Relaxed surfaces of MnMoO4 (C2/m)

Miller indices refer to the conventional cell with roughly a = 10.5 Å, b = 9.5 Å, c = 7.2 Å, beta = 106.3°. A slab's termination, or an adsorbate's site, needn't be the most stable one. Unless it was free, the lattice is the bulk crystal's, which may come from another functional.

A (110) slab with H added as an adsorbate (HMn16Mo16O64, net moment 1 μB), relaxed in r2SCAN+U with the first 28 atoms held:
97
Lattice="8.9698 0 0 0.1162 11.1041 0 0 0 26.8992" pbc="T T F"
O 5.091 4.973 6.273
O 0.663 10.527 6.274
O 2.02 2.089 6.434
O 2.15 4.869 6.384
O 6.563 7.641 6.435
O 6.693 10.421 6.384
O 8.067 1.966 6.481
O 3.642 7.516 6.485
O 5.223 1.9 6.616
O 7.901 5.044 6.601
O 0.796 7.454 6.608
O 3.473 10.594 6.599
Mn 3.755 3.398 6.679
Mn 8.298 8.95 6.679
Mn 0.421 3.572 6.775
Mn 4.964 9.124 6.776
Mo 1.872 0.346 6.983
Mo 6.683 1.02 7.038
Mo 6.414 5.898 6.984
Mo 2.255 6.572 7.037
O 1.603 0.404 8.715
O 3.928 3.359 8.741
O 6.144 5.955 8.715
O 8.479 8.907 8.741
O 6.845 0.838 8.77
O 0.355 3.936 8.815
O 2.408 6.393 8.77
O 4.898 9.491 8.815
Mo 4.154 3.125 10.459
Mo 8.934 3.824 10.511
Mo 8.696 8.681 10.46
Mo 4.521 9.382 10.518
Mn 1.437 0.588 10.818
Mn 7.08 0.756 10.845
O 8.797 2.046 10.804
O 5.614 2.252 10.824
O 7.403 4.601 10.813
Mn 5.989 6.154 10.819
Mn 2.652 6.312 10.833
O 4.374 7.604 10.821
O 1.181 7.794 10.806
O 2.989 10.154 10.825
O 2.8 2.177 11.068
O 7.327 7.754 11.072
O 4.266 4.784 11.244
O 8.804 10.338 11.242
O 1.253 4.778 11.343
O 5.796 10.337 11.371
O 1.281 0.868 13.053
O 5.863 6.407 13.071
O 7.237 0.878 13.183
O 2.82 6.421 13.16
O 8.664 3.476 13.268
O 4.294 9.014 13.316
O 2.707 3.583 13.539
Mn 1.104 5.031 13.517
O 8.691 6.603 13.514
O 1.473 8.969 13.516
O 4.083 1.021 13.642
Mn 4.42 4.908 13.569
O 7.273 9.125 13.636
Mn 8.978 10.448 13.633
Mn 5.653 10.595 13.581
O 5.866 3.414 13.723
Mo 2.555 1.821 13.901
Mo 7.162 7.34 13.909
Mo 2.918 8.094 13.919
Mo 7.348 2.535 13.967
O 2.133 1.786 15.595
O 0.845 5.144 15.61
O 6.869 7.159 15.622
O 3.107 7.908 15.646
O 7.672 2.309 15.67
O 4.323 4.877 15.66
O 0.387 10.272 15.688
O 5.672 10.806 15.665
Mo 0.821 5.195 17.348
Mo 4.477 4.817 17.388
Mo 0.456 10.063 17.43
Mo 5.305 10.87 17.379
O 3.613 0.492 17.647
Mn 2.032 1.901 17.647
Mn 7.472 2.523 17.702
Mn 6.771 7.525 17.677
Mn 3.475 7.855 17.697
O 6.072 3.955 17.762
O 0.472 3.505 17.905
O 2.467 5.761 17.857
O 8.549 6.288 17.905
O 1.834 9.066 17.925
O 7.946 9.235 17.924
O 5.162 9.166 17.966
O 0.486 0.609 18.129
O 5.021 6.503 18.06
O 6.375 0.827 18.168
O 3.583 3.232 18.282
H 4.312 2.644 18.529
